Relaxed structures from a DFT study of a regular Si-O bond near the interface of amorphous SiO2 on amorphous InGaZnO4

They can include metastable forms and reference structures, such as a clean host or a free molecule. Learned potentials proposed many of the starting structures, and made any amorphous part.

A reaction's end (Ga20H2In20O151Si35Zn20), relaxed in r2SCAN:
248
Lattice="11 0 0 0 11 0 0 0 26.3236" pbc="T T T"
O 4.536 10.082 0.113
O 6.147 1.832 0.344
O 6.912 4.405 0.274
O 4.509 4.038 0.433
Si 9.997 10.442 0.389
O 10.927 0.741 0.616
O 1.619 7.274 0.577
Ga 6.049 0.102 0.662
Zn 9.413 2.066 0.705
O 2.303 2.372 0.661
Zn 0.402 5.708 0.657
O 1.985 10.096 0.786
In 5.515 5.872 1.035
O 9.512 6.115 0.964
O 6.631 7.636 1.096
O 10.291 9.053 1.15
O 8.643 0.144 1.215
In 8.64 7.749 1.736
Zn 3.063 3.842 1.911
Ga 1.105 8.613 1.934
In 1.671 0.851 1.981
H 8.846 0.251 2.174
O 9.252 3.168 2.227
O 1.131 4.677 2.202
O 6.011 10.718 2.437
Zn 4.567 9.399 2.628
O 4.38 5.474 2.727
O 2.808 8.47 2.89
Ga 10.843 3.58 3.004
O 6.089 2.857 3.118
O 0.087 7.427 3.083
O 3.425 0.055 3.196
O 0.742 10.21 3.187
Zn 7.916 2.499 3.445
O 0.697 2.028 3.484
O 3.363 2.781 3.528
O 8.262 8.596 3.576
Ga 5.55 4.476 3.804
Zn 3.774 7.018 3.828
Zn 7.355 10.261 3.835
In 5.01 1.262 3.926
O 7.037 5.597 3.909
Zn 0.89 5.892 3.945
O 8.658 0.767 4.028
Ga 2.292 9.945 4.19
O 5.231 8.29 4.258
O 10.437 4.526 4.57
In 10.694 0.586 4.704
In 10.03 8.165 4.728
Zn 6.894 7.4 4.805
O 2.493 6.144 4.968
Ga 2.554 2.24 5.084
O 6.207 10.976 5.232
O 1.817 0.552 5.428
In 8.428 4.948 5.376
O 4.833 4.615 5.493
O 7.34 3.129 5.553
O 2.719 9.016 5.697
O 8.626 6.987 5.782
O 10.637 9.8 5.766
O 4.261 1.881 5.902
Zn 5.088 9.328 5.972
O 0.241 6.997 6.096
In 7.907 1.212 6.319
O 10.079 1.846 6.295
O 1.894 3.544 6.296
Ga 3.204 4.962 6.312
Zn 10.892 3.64 6.409
Ga 1.953 7.524 6.499
Ga 5.675 3.502 6.74
O 6.24 7.935 6.946
O 9.457 4.792 7.288
In 2.046 10.477 7.271
O 8.215 10.473 7.397
O 3.063 6.386 7.462
Ga 10.06 6.623 7.501
Ga 4.516 0.992 7.625
O 6.16 1.828 7.613
Zn 10.08 9.788 7.62
O 4.304 10.161 7.566
O 6.625 4.91 7.654
O 4.029 3.883 7.905
Ga 7.549 8.819 7.872
O 2.769 1.248 8.247
O 1.599 8.611 8.163
Zn 10.342 1.623 8.348
O 9.241 8.1 8.278
Ga 2.393 3.026 8.418
Zn 5.67 6.614 8.353
O 0.336 10.986 8.445
O 8.499 2.222 8.47
Ga 7.982 4.035 8.605
O 0.543 3.241 8.712
O 0.395 6.135 8.778
Ga 6.829 1.481 9.427
In 2.304 6.97 9.401
O 4.369 7.653 9.495
O 6.876 9.13 9.578
O 5.053 0.73 9.704
Ga 10.789 4.662 9.67
In 4.787 9.633 9.737
Zn 4.835 4.109 9.832
O 6.629 3.317 9.926
O 8.956 4.912 9.933
Zn 0.939 9.665 9.977
O 3.108 3.063 10.231
O 6.293 6.132 10.414
O 3.5 5.574 10.583
O 2.848 10.135 10.731
O 10.323 10.362 10.83
O 7.691 0.724 10.883
In 3.147 1.147 10.943
In 8.383 9.64 10.894
O 1.385 8.021 11.075
Ga 7.935 5.874 11.206
O 0.545 4.985 11.328
Ga 4.79 6.757 11.311
O 9.78 2.562 11.41
Zn 2.379 4.289 11.537
O 8.974 7.325 11.652
Ga 10.579 0.931 11.799
In 7.747 2.715 11.802
O 1.277 1.623 11.953
O 4.764 8.526 12.036
In 0.141 6.929 12.339
O 5.717 2.553 12.351
Zn 10.588 3.859 12.628
O 7.612 4.69 12.589
In 2.691 8.965 12.712
O 7.57 9.487 12.806
O 3.604 1.143 13.035
O 4.573 5.754 13.079
O 9.919 0.088 13.373
O 2.186 6.899 13.378
Si 5.106 1.57 13.523
O 2.457 4.2 13.469
Zn 8.506 7.918 13.546
Ga 5.751 9.23 13.518
O 5.929 0.164 13.627
Zn 7.905 0.254 13.61
O 10.247 5.526 13.65
O 10.401 8.422 13.672
O 1.36 10.196 13.754
In 5.956 4.253 13.898
Si 3.117 5.661 13.892
In 1.902 2.044 13.982
O 8.211 2.134 13.995
Si 10.818 9.921 14.121
O 10.854 2.699 14.152
O 6.635 7.799 14.411
O 4.065 9.247 14.498
O 5.085 2.561 14.776
Si 9.454 2.568 14.973
Si 9.751 5.483 15.189
O 8.643 6.677 15.398
O 9.086 4.053 15.531
O 6.343 5.337 15.542
O 3.413 5.708 15.485
Si 6.991 6.769 15.627
O 10.319 10.055 15.675
O 2.077 2.049 15.97
O 0.015 5.737 16.15
Si 4.041 9.735 16.061
O 9.681 1.566 16.219
O 5.36 10.652 16.234
O 2.728 10.555 16.499
O 7.869 10.769 16.546
Si 9.475 0.021 16.655
Si 3.584 5.181 17.011
Si 2.459 1.04 17.137
O 4.372 3.795 17.052
O 6.652 7.445 17.056
O 4.219 8.515 17.097
Si 6.465 0.235 17.237
O 6.303 1.841 17.358
O 2.089 5.034 17.637
Si 0.555 5.531 17.645
Si 4.956 2.58 17.91
Si 5.257 7.555 17.878
O 3.785 1.465 17.992
O 4.454 6.164 17.973
O 1.278 0.961 18.243
O 9.954 10.745 18.167
O 0.461 6.985 18.366
O 10.618 4.484 18.456
O 6.301 10.62 18.729
Si 10.929 0.687 19.055
O 10.062 2.031 19.321
O 5.701 8.141 19.335
O 5.369 3.141 19.385
Si 10.375 3.546 19.747
O 2.487 8.094 19.689
Si 1.044 7.36 19.811
Si 5.761 9.671 19.908
O 3.157 4.139 20.365
O 4.235 9.95 20.408
O 0.282 10.984 20.462
Si 4.728 3.912 20.631
O 0.048 8.357 20.614
O 0.708 3.457 20.654
O 9.173 4.148 20.674
O 1.235 6.005 20.662
O 5.351 5.395 20.875
Si 3.243 8.795 20.949
Si 1.786 4.555 21.085
O 6.669 9.923 21.224
Si 0.513 9.704 21.404
O 4.022 7.622 21.771
O 2.075 9.507 21.828
O 4.931 3.053 21.989
Si 5.049 6.414 22.095
Si 8.82 4.004 22.242
O 7.52 3.077 22.439
O 6.506 7.025 22.463
O 1.977 4.596 22.678
O 10.655 9.909 22.749
Si 6.545 10.404 22.779
O 5.998 0.925 22.964
Si 6.09 2.535 22.989
O 10.106 3.402 23.015
O 8.576 5.455 22.979
O 4.405 5.527 23.328
O 8.095 10.56 23.317
Si 7.827 6.851 23.359
O 8.885 8.083 23.35
Si 9.363 9.62 23.637
O 5.721 9.373 23.679
Si 3.009 4.859 23.878
O 5.871 3.164 24.469
O 3.087 3.404 24.628
Si 10.532 3.36 24.575
O 0.752 2.332 24.768
O 2.368 6.034 24.81
O 7.363 6.692 24.909
O 2.724 8.822 24.999
O 2.802 0.651 25.085
O 10.77 4.84 25.239
O 9.752 10.041 25.166
H 7.472 10.477 25.16
Si 2.259 2.191 25.363
O 9.149 2.932 25.372
In 5.916 8.376 25.471
Si 2.733 7.334 25.704
In 8.636 5.104 25.755
Si 2.998 10.208 25.85
O 7.158 10.023 25.958
Si 5.799 3.278 26.097
O 4.303 7.148 26.145

A reaction's end (Ga20H2In20O151Si35Zn20), relaxed in HSE06:
248
Lattice="11 0 0 0 11 0 0 0 26.3236" pbc="T T T"
Si 9.341 10.139 0.118
O 7.671 9.954 0.3
O 1.586 7.54 0.517
O 9.829 0.555 0.604
O 6.719 1.991 0.557
O 4.657 3.807 0.578
Zn 0.453 5.86 0.614
Ga 6.339 0.217 0.708
Zn 8.896 2.155 0.719
O 2.201 2.552 0.735
O 2.258 10.524 0.823
In 5.397 5.826 0.9
O 9.544 6.08 1.017
O 6.669 7.456 1.113
O 10.065 9.018 1.083
In 8.631 7.661 1.859
Ga 0.93 8.736 1.927
Zn 3 3.922 2.006
In 1.913 1.048 2.2
O 9.043 3.298 2.247
O 1.053 4.777 2.212
O 6.023 10.815 2.465
O 4.32 5.454 2.676
Zn 4.601 9.433 2.75
Ga 10.697 3.656 2.901
O 2.713 8.499 2.856
O 10.972 7.519 3.102
O 0.748 10.289 3.101
O 5.976 2.88 3.224
O 0.439 2.04 3.311
O 3.501 10.972 3.387
O 3.116 2.567 3.453
Zn 7.838 2.551 3.517
O 8.172 8.597 3.639
Ga 5.537 4.553 3.81
Zn 3.659 7.029 3.762
Zn 7.398 10.342 3.831
O 7.009 5.64 3.944
Zn 0.798 5.945 3.931
In 5.031 1.234 4.021
O 8.544 0.874 4.238
Ga 2.219 9.887 4.172
O 5.138 8.25 4.278
O 10.367 4.565 4.534
In 10.624 0.655 4.644
Zn 6.84 7.433 4.846
In 9.943 8.2 4.783
O 2.42 6.168 4.954
Ga 2.548 2.223 5.181
O 6.168 10.92 5.268
O 1.717 0.586 5.402
In 8.407 4.98 5.393
O 4.752 4.607 5.474
O 7.302 3.195 5.608
O 2.601 9.04 5.72
O 10.535 9.878 5.716
O 8.581 6.996 5.825
O 4.245 1.902 5.912
Zn 5.068 9.346 5.984
O 0.18 7.048 6.114
O 10.097 1.887 6.308
O 1.862 3.581 6.267
Ga 3.141 4.998 6.301
In 7.92 1.271 6.36
Zn 10.864 3.68 6.356
Ga 1.885 7.55 6.532
Ga 5.637 3.543 6.748
O 6.226 7.973 6.973
O 9.439 4.822 7.298
In 1.983 10.507 7.259
O 2.978 6.395 7.464
Ga 10.014 6.655 7.522
O 8.16 10.539 7.466
Ga 4.492 0.991 7.65
O 6.119 1.857 7.606
Zn 10.027 9.858 7.596
O 4.239 10.169 7.562
O 6.579 4.928 7.691
O 3.985 3.907 7.909
Ga 7.522 8.869 7.9
O 2.73 1.277 8.175
O 1.583 8.642 8.199
Zn 10.349 1.675 8.342
O 9.216 8.154 8.265
O 8.474 2.247 8.447
Zn 5.697 6.642 8.396
O 0.302 0.002 8.456
Ga 2.382 3.035 8.457
Ga 7.952 4.043 8.611
O 0.548 3.278 8.734
O 0.355 6.185 8.799
Ga 6.794 1.498 9.397
In 2.288 6.982 9.414
O 4.351 7.644 9.503
O 6.837 9.128 9.606
O 5.016 0.723 9.671
Ga 10.773 4.696 9.662
In 4.74 9.628 9.704
Zn 4.817 4.093 9.828
O 6.611 3.312 9.935
O 8.942 4.889 9.937
Zn 0.91 9.645 9.99
O 3.106 3.019 10.252
O 6.296 6.138 10.444
O 3.487 5.563 10.572
O 2.85 10.123 10.739
O 7.653 0.727 10.823
In 8.332 9.704 10.902
O 10.295 10.34 10.862
In 3.145 1.121 11.001
O 1.384 7.995 11.109
Ga 7.93 5.827 11.231
O 0.528 4.966 11.327
Ga 4.779 6.731 11.32
O 9.769 2.49 11.45
Zn 2.362 4.282 11.522
O 8.989 7.25 11.687
In 7.742 2.641 11.816
Ga 10.584 0.881 11.866
O 1.281 1.571 11.998
O 4.741 8.477 12.061
O 5.725 2.482 12.356
In 0.13 6.894 12.36
Zn 10.574 3.821 12.621
O 7.601 4.614 12.579
In 2.691 8.902 12.727
O 7.57 9.477 12.813
O 3.612 1.12 13.066
O 4.562 5.692 13.075
O 9.931 0.023 13.432
O 2.19 6.84 13.394
Si 5.121 1.522 13.543
O 2.454 4.149 13.451
Zn 8.512 7.893 13.529
Ga 5.751 9.182 13.52
O 5.929 0.115 13.671
O 10.256 5.476 13.664
O 10.404 8.367 13.717
Zn 7.909 0.177 13.787
O 1.371 10.114 13.763
In 5.955 4.205 13.881
Si 3.115 5.598 13.895
In 1.915 2.043 14.002
O 8.233 2.074 14.009
O 10.866 2.669 14.155
Si 10.842 9.857 14.161
O 6.661 7.748 14.389
O 4.078 9.206 14.502
O 5.119 2.526 14.779
Si 9.471 2.528 14.975
Si 9.756 5.426 15.197
O 8.656 6.62 15.407
O 9.081 4.002 15.532
O 6.354 5.288 15.506
O 3.406 5.59 15.484
Si 7.009 6.709 15.601
O 10.377 10.011 15.724
O 2.108 1.971 15.974
Si 4.05 9.664 16.068
O 9.729 1.535 16.22
O 0.018 5.642 16.162
O 5.373 10.567 16.276
O 7.896 10.771 16.429
O 2.742 10.48 16.515
Si 9.503 10.998 16.652
Si 3.576 5.069 17.01
O 6.65 7.373 17.022
Si 2.461 0.962 17.145
O 4.381 3.696 17.087
O 4.215 8.412 17.057
Si 6.511 0.163 17.223
O 6.295 1.752 17.416
O 2.082 4.912 17.636
Si 0.568 5.471 17.653
Si 5.251 7.452 17.83
O 4.444 6.071 17.942
O 3.769 1.377 18.024
Si 4.943 2.486 17.964
O 1.252 0.885 18.216
O 9.892 10.756 18.19
O 0.553 6.962 18.289
O 10.594 4.518 18.535
O 6.503 10.477 18.686
Si 10.91 0.679 19.056
O 10.092 2.047 19.325
O 5.717 8.024 19.276
O 5.33 3.039 19.444
O 2.603 8.07 19.573
Si 1.163 7.348 19.715
Si 10.346 3.553 19.805
Si 5.858 9.548 19.824
O 4.339 9.943 20.232
O 3.125 3.959 20.506
O 0.188 8.366 20.501
O 0.264 10.993 20.467
O 1.369 6 20.564
O 0.647 3.507 20.748
Si 4.711 3.805 20.706
O 9.11 4.074 20.741
Si 3.354 8.806 20.807
O 5.272 5.322 20.863
Si 1.782 4.56 21.131
O 6.692 9.655 21.184
Si 0.646 9.691 21.321
O 4.097 7.662 21.696
O 2.223 9.573 21.664
Si 5.041 6.397 22.044
O 4.995 2.989 22.067
Si 8.816 3.949 22.323
O 6.509 6.935 22.405
O 7.546 3.009 22.608
O 6.096 0.77 22.721
O 1.914 4.752 22.723
O 10.916 9.744 22.741
Si 6.787 10.309 22.663
O 8.418 10.524 22.795
O 8.968 7.976 22.863
Si 6.12 2.351 23.034
O 10.137 3.413 23.082
O 8.532 5.389 23.056
Si 7.865 6.87 23.234
O 4.382 5.593 23.312
Si 9.479 9.437 23.352
O 6.259 9.349 23.818
Si 2.936 5.122 23.901
H 8.39 0.662 23.979
O 5.732 2.77 24.561
Si 10.631 3.532 24.624
O 7.989 1.106 24.74
O 2.398 6.428 24.706
H 8.409 1.979 24.768
O 0.787 2.435 24.845
O 2.998 3.778 24.816
O 7.594 6.951 24.835
O 9.625 9.587 24.941
O 3.034 0.997 25.1
O 2.868 9.155 25.073
O 10.929 5.037 25.165
Si 2.299 2.435 25.445
O 9.246 3.252 25.47
In 6.218 8.504 25.648
In 8.705 5.323 25.673
Si 2.78 7.647 25.704
Si 3.235 10.552 25.867
Si 5.944 3.223 26.105
O 6.853 4.585 26.215
O 4.329 7.342 26.187
O 4.856 10.371 26.253

A reaction's end (Ga20H2In20O151Si35Zn20), relaxed in HSE06:
248
Lattice="11 0 0 0 11 0 0 0 26.3236" pbc="T T T"
O 4.478 10.17 0.032
O 6.869 4.41 0.187
O 6.379 1.766 0.39
O 7.123 9.761 0.365
Zn 9.34 2.019 0.522
O 4.537 3.821 0.495
O 1.553 7.356 0.541
O 10.866 0.735 0.607
O 2.229 2.374 0.691
Zn 0.33 5.807 0.661
O 1.907 10.133 0.729
Ga 5.865 0.112 0.786
In 5.367 5.72 1.036
O 9.452 6.242 0.981
O 10.117 9.219 0.971
O 6.544 7.372 1.097
In 8.504 7.944 1.538
Ga 1.008 8.667 1.92
In 1.554 0.851 1.991
Zn 2.917 3.808 1.981
O 9.151 3.088 2.074
O 0.986 4.686 2.183
O 5.808 10.794 2.561
O 4.189 5.399 2.712
Zn 4.423 9.426 2.806
Ga 10.684 3.575 2.937
O 2.678 8.487 2.906
O 10.995 7.49 3.041
O 0.615 10.223 3.131
O 5.934 2.795 3.18
O 3.254 0.071 3.257
Zn 7.776 2.484 3.25
O 0.535 2.032 3.439
O 8.133 8.689 3.415
O 3.227 2.778 3.598
Ga 5.364 4.413 3.827
O 6.867 5.49 3.788
Zn 3.594 6.981 3.807
Zn 7.305 10.364 3.837
Zn 0.738 5.904 3.895
In 4.865 1.234 4.034
O 8.473 0.91 4.161
Ga 2.095 9.964 4.224
O 5.074 8.229 4.281
Zn 6.793 7.376 4.423
O 10.261 4.535 4.489
In 9.85 8.156 4.648
In 10.527 0.638 4.678
O 2.319 6.138 4.974
Ga 2.403 2.219 5.134
In 8.275 4.992 5.329
O 6.1 10.935 5.277
O 1.614 0.549 5.447
O 4.688 4.608 5.521
O 8.373 7.025 5.551
O 10.368 9.83 5.639
O 7.186 3.232 5.657
O 2.522 9.031 5.715
O 4.075 1.804 5.928
Zn 5.083 9.298 6.024
O 0.063 7.053 6.099
In 7.804 1.296 6.32
O 9.985 1.898 6.293
O 1.752 3.554 6.299
Ga 3.056 4.961 6.327
Zn 10.754 3.693 6.353
Ga 1.794 7.528 6.504
Ga 5.602 3.6 6.806
O 6.147 8.011 7.089
O 9.346 4.88 7.247
In 1.967 10.484 7.3
O 2.884 6.388 7.461
Zn 9.979 9.83 7.526
O 8.117 10.58 7.462
Ga 4.419 0.998 7.637
O 6.033 1.883 7.614
Ga 10.03 6.634 7.585
O 4.19 10.167 7.576
O 6.514 4.971 7.751
O 3.901 3.892 7.911
Ga 7.479 8.91 7.903
O 9.158 8.13 8.197
O 1.505 8.619 8.202
O 2.678 1.243 8.28
Zn 10.26 1.645 8.321
O 8.409 2.282 8.449
O 0.228 10.981 8.409
Ga 2.303 3.012 8.466
Zn 5.698 6.686 8.465
Ga 7.914 4.083 8.608
O 0.468 3.244 8.757
O 0.334 6.139 8.838
Ga 6.752 1.534 9.401
In 2.272 6.987 9.418
O 4.309 7.673 9.554
O 6.832 9.182 9.627
O 4.999 0.736 9.697
Ga 10.747 4.653 9.724
In 4.729 9.649 9.705
Zn 4.758 4.101 9.825
O 6.563 3.352 9.939
O 8.917 4.909 9.94
Zn 0.881 9.646 9.992
O 3.053 3.047 10.258
O 6.31 6.229 10.469
O 3.499 5.578 10.591
O 2.829 10.133 10.749
O 7.651 0.791 10.83
In 8.326 9.773 10.891
O 10.291 10.392 10.856
In 3.145 1.136 10.976
O 1.376 8.005 11.113
Ga 7.936 5.887 11.238
Ga 4.777 6.767 11.349
O 0.519 4.979 11.367
O 9.776 2.549 11.462
Zn 2.363 4.316 11.545
O 9.013 7.29 11.689
In 7.74 2.718 11.787
Ga 10.588 0.931 11.858
O 1.287 1.6 11.992
O 4.747 8.513 12.116
O 5.749 2.537 12.366
In 0.136 6.918 12.376
O 7.616 4.671 12.587
Zn 10.55 3.863 12.676
In 2.706 8.938 12.735
O 7.569 9.526 12.798
O 3.644 1.17 13.042
O 4.596 5.742 13.091
O 9.95 0.065 13.424
O 2.216 6.889 13.415
Si 5.144 1.576 13.546
O 2.477 4.213 13.47
Zn 8.528 7.956 13.519
Ga 5.771 9.228 13.566
O 5.945 0.164 13.703
Zn 7.921 0.252 13.699
O 10.223 5.525 13.685
O 10.415 8.406 13.711
O 1.392 10.146 13.771
In 5.997 4.263 13.916
Si 3.151 5.654 13.914
In 1.939 2.097 13.956
O 8.255 2.128 14.009
O 10.887 2.695 14.19
Si 10.857 9.895 14.153
O 6.756 7.841 14.463
O 4.13 9.241 14.582
O 5.167 2.577 14.787
Si 9.482 2.554 14.998
Si 9.785 5.458 15.238
O 6.395 5.378 15.527
O 3.483 5.663 15.499
O 8.718 6.657 15.536
O 9.112 4.029 15.572
Si 7.072 6.785 15.676
O 10.39 10.032 15.712
O 2.362 2.115 15.878
O 0.118 5.633 16.119
Si 4.113 9.733 16.136
O 9.709 1.538 16.229
O 5.451 10.611 16.359
O 2.815 10.594 16.539
O 7.955 10.711 16.634
Si 9.552 10.998 16.687
Si 3.689 5.127 17.016
Si 2.593 1.12 17.081
O 4.572 3.801 17.085
O 6.677 7.445 17.097
O 4.25 8.52 17.183
Si 6.568 0.183 17.347
O 6.416 1.79 17.45
O 2.194 4.861 17.607
Si 0.695 5.457 17.598
Si 5.293 7.545 17.93
O 1.299 1.192 18.035
O 3.87 1.496 18.024
Si 5.079 2.567 17.959
O 4.479 6.158 17.996
O 0.758 6.955 18.215
O 10.086 10.77 18.184
O 10.688 4.534 18.474
O 6.45 10.584 18.854
Si 0.078 0.781 18.962
O 10.15 2.053 19.332
O 5.467 3.117 19.441
O 5.781 8.107 19.391
Si 10.421 3.579 19.746
Si 1.276 7.362 19.667
O 2.727 8.087 19.656
Si 5.922 9.611 20.017
O 0.69 0.059 20.258
O 0.241 8.413 20.323
O 3.221 4.056 20.405
O 9.176 4.128 20.644
O 1.399 6.04 20.578
O 4.419 9.922 20.56
O 0.737 3.524 20.671
Si 4.787 3.843 20.687
O 5.389 5.327 20.965
Si 3.383 8.759 20.981
Si 1.859 4.58 21.067
Si 0.69 9.734 21.146
O 6.851 9.799 21.344
O 4.07 7.571 21.848
O 2.158 9.454 21.787
O 4.991 2.946 22.018
Si 8.846 4.005 22.217
Si 5.092 6.364 22.164
O 10.613 9.985 22.287
O 7.573 3.057 22.477
O 6.525 7.018 22.51
O 2.02 4.666 22.659
O 8.567 5.445 22.924
Si 6.763 10.341 22.885
O 6.195 0.849 22.975
Si 6.164 2.457 23.009
O 10.167 3.469 22.975
O 9.023 8.026 23.092
Si 7.909 6.867 23.304
O 4.45 5.495 23.407
Si 9.61 9.503 23.399
O 8.328 10.507 23.428
Si 3 4.908 23.899
O 5.989 9.371 23.878
O 5.851 2.994 24.5
Si 10.53 3.508 24.548
O 3.024 3.476 24.681
O 0.69 2.422 24.814
O 2.347 6.108 24.777
O 10.441 9.708 24.79
H 8.579 0.301 24.877
O 7.554 6.828 24.887
O 2.711 8.871 24.968
O 2.718 0.715 25.063
O 10.771 4.972 25.213
O 9.123 3.116 25.302
Si 2.198 2.253 25.391
In 5.95 8.312 25.6
Si 2.691 7.394 25.69
O 8.796 0.287 25.84
In 8.617 5.183 25.808
Si 2.936 10.265 25.807
Si 5.857 3.175 26.116
O 4.241 7.155 26.169
H 7.794 10.301 26.209
Si 10.225 10.427 26.235
